Relaxed crystal structures

RbZn4AsP2 (P4/mmm), relaxed in HSE06:
{"group": "P4/mmm", "cell": {"a": 4.109, "c": 10.326}, "sites": [["Rb", "1a", 0, 0, 0], ["Zn", "4i", 0, 0.5, 0.3388], ["As", "1b", 0, 0, 0.5], ["P", "2h", 0.5, 0.5, 0.2153]]}

RbZn4As3 (P4/mmm), relaxed in HSE06:
{"group": "P4/mmm", "cell": {"a": 4.187, "c": 10.473}, "sites": [["Rb", "1a", 0, 0, 0], ["Zn", "4i", 0, 0.5, 0.3429], ["As", "1b", 0, 0, 0.5], ["As", "2h", 0.5, 0.5, 0.2118]]}

Rb2Zn3Te4 (Ibam), relaxed in HSE06:
{"group": "Ibam", "cell": {"a": 6.401, "b": 12.562, "c": 15.202}, "sites": [["Rb", "8j", 0.2324, 0.1248, 0], ["Zn", "4b", 0.5, 0, 0.25], ["Zn", "8g", 0, 0.2305, 0.25], ["Te", "16k", 0.2267, 0.3696, 0.1481]]}

RbZn2AsTe (I4mm), relaxed in HSE06:
{"group": "I4mm", "cell": {"a": 4.257, "c": 15.302}, "sites": [["Rb", "2a", 0, 0, 0], ["Zn", "4b", 0, 0.5, 0.2262], ["As", "2a", 0, 0, 0.6371], ["Te", "2a", 0, 0, 0.344]]}

RbZn2SbTe (I4mm), relaxed in HSE06:
{"group": "I4mm", "cell": {"a": 4.415, "c": 15.676}, "sites": [["Rb", "2a", 0, 0, 0], ["Zn", "4b", 0, 0.5, 0.2415], ["Sb", "2a", 0, 0, 0.6443], ["Te", "2a", 0, 0, 0.3541]]}

Rb2Zn3Te4 (C222), relaxed in HSE06:
{"group": "C222", "cell": {"a": 6.286, "b": 15.151, "c": 6.284}, "sites": [["Rb", "4k", 0.25, 0.25, 0.7449], ["Zn", "2b", 0, 0.5, 0], ["Zn", "2c", 0.5, 0, 0.5], ["Zn", "2d", 0, 0, 0.5], ["Te", "8l", 0.2535, 0.1023, 0.253]]}

RbLiZn2Te3 (Ama2), relaxed in r2SCAN:
{"group": "Ama2", "cell": {"a": 7.659, "b": 10.783, "c": 10.885}, "sites": [["Rb", "4b", 0.25, 0.7263, 0], ["Li", "4b", 0.25, 0.6189, 0.6365], ["Zn", "4b", 0.25, 0.8795, 0.3884], ["Zn", "4a", 0, 0, 0.7526], ["Te", "4b", 0.25, 0.6282, 0.3742], ["Te", "4b", 0.25, 0.8756, 0.6339], ["Te", "4a", 0, 0, 0.274]]}

Rb2Zn3Te2Se2 (C2), relaxed in HSE06:
{"group": "C2", "cell": {"a": 6.109, "b": 14.614, "c": 6.115, "beta": 92.52}, "sites": [["Rb", "4c", 0.2576, 0.2748, 0.7468], ["Zn", "2a", 0, 0.5093, 0], ["Zn", "2b", 0, 0.5112, 0.5], ["Zn", "2b", 0, 0.0094, 0.5], ["Te", "4c", 0.2417, 0.115, 0.2414], ["Se", "4c", 0.2678, 0.9134, 0.7326]]}

RbZn2AsTe (P3m1), relaxed in HSE06:
{"group": "P3m1", "cell": {"a": 4.313, "c": 8.75}, "sites": [["Rb", "1a", 0, 0, 0], ["As", "1b", "1/3", "2/3", 0.2871], ["Zn", "1c", "2/3", "1/3", 0.3249], ["Zn", "1b", "1/3", "2/3", 0.5713], ["Te", "1c", "2/3", "1/3", 0.6944]]}

RbZn2PPo (I4mm), relaxed in r2SCAN:
{"group": "I4mm", "cell": {"a": 4.184, "c": 15.43}, "sites": [["Rb", "2a", 0, 0, 0], ["Zn", "4b", 0, 0.5, 0.2126], ["P", "2a", 0, 0, 0.6309], ["Po", "2a", 0, 0, 0.337]]}

RbZnSb (P63/mmc), relaxed in HSE06:
{"group": "P6_3/mmc", "cell": {"a": 4.572, "c": 11.318}, "sites": [["Rb", "2a", 0, 0, 0], ["Zn", "2d", "1/3", "2/3", 0.75], ["Sb", "2c", "1/3", "2/3", 0.25]]}

RbZn2AsTe (Pnma), relaxed in HSE06:
{"group": "Pnma", "cell": {"a": 10.596, "b": 4.358, "c": 11.69}, "sites": [["Rb", "4c", 0.2397, 0.25, 0.3251], ["Zn", "4c", 0.0465, 0.25, 0.5994], ["Zn", "4c", 0.1274, 0.25, 0.0469], ["Te", "4c", 0.4797, 0.25, 0.6518], ["As", "4c", 0.3584, 0.25, 0.0436]]}

RbZn2AsTe (P4/mmm), relaxed in HSE06:
{"group": "P4/mmm", "cell": {"a": 4.259, "c": 15.307}, "sites": [["Rb", "1a", 0, 0, 0], ["Rb", "1d", 0.5, 0.5, 0.5], ["Zn", "4i", 0, 0.5, 0.2328], ["As", "2h", 0.5, 0.5, 0.1446], ["Te", "2g", 0, 0, 0.3517]]}
